Relaxed surfaces of MoSi2Fe3Al6 (P4/mmm)

Miller indices refer to the conventional cell with roughly a = 3.1 Å, c = 48.9 Å. A slab's termination, or an adsorbate's site, needn't be the most stable one. Unless it was free, the lattice is the bulk crystal's, which may come from another functional.

A (001) slab (36 Al, 18 Fe, 6 Mo and 12 Si atoms), relaxed in r2SCAN with the first 56 atoms held:
72
Lattice="4.3765 0 0 0 4.3855 0 0 0 61.9155" pbc="T T F"
Fe 0 0 12.709
Fe 2.188 2.193 12.709
Al 2.188 0 13.991
Al 0 2.193 13.991
Al 0 0 15.519
Al 2.188 2.193 15.519
Fe 2.188 0 16.831
Fe 0 2.193 16.831
Al 0 0 18.102
Al 2.188 2.193 18.102
Al 2.188 0 19.631
Al 0 2.193 19.631
Fe 0 0 20.932
Fe 2.188 2.193 20.932
Al 2.188 0 22.197
Al 0 2.193 22.197
Si 0 0 23.6
Si 2.188 2.193 23.6
Mo 2.188 0 24.933
Mo 0 2.193 24.933
Si 0 0 26.239
Si 2.188 2.193 26.239
Si 2.188 0 27.58
Si 0 2.193 27.58
Mo 0 0 28.899
Mo 2.188 2.193 28.899
Si 2.188 0 30.218
Si 0 2.193 30.218
Si 0 0 31.559
Si 2.188 2.193 31.559
Mo 2.188 0 32.866
Mo 0 2.193 32.866
Si 0 0 34.199
Si 2.188 2.193 34.199
Al 2.188 0 35.602
Al 0 2.193 35.602
Fe 0 0 36.867
Fe 2.188 2.193 36.867
Al 2.188 0 38.168
Al 0 2.193 38.168
Al 0 0 39.696
Al 2.188 2.193 39.696
Fe 2.188 0 40.968
Fe 0 2.193 40.968
Al 0 0 42.28
Al 2.188 2.193 42.28
Al 2.188 0 43.808
Al 0 2.193 43.808
Fe 0 0 45.09
Fe 2.188 2.193 45.09
Al 2.188 0 46.393
Al 0 2.193 46.393
Al 0 0 47.923
Al 2.188 2.193 47.923
Fe 2.188 0 49.211
Fe 0 2.193 49.211
Al 0 0 7.284
Al 2.188 2.193 7.284
Fe 2.188 0 8.543
Fe 0 2.193 8.543
Al 0 0 9.869
Al 2.188 2.193 9.869
Al 2.188 0 11.411
Al 0 2.193 11.411
Al 0 0 50.504
Al 2.188 2.193 50.504
Al 2.188 0 52.046
Al 0 2.193 52.046
Fe 0 0 53.374
Fe 2.188 2.193 53.374
Al 2.188 0 54.63
Al 0 2.193 54.63
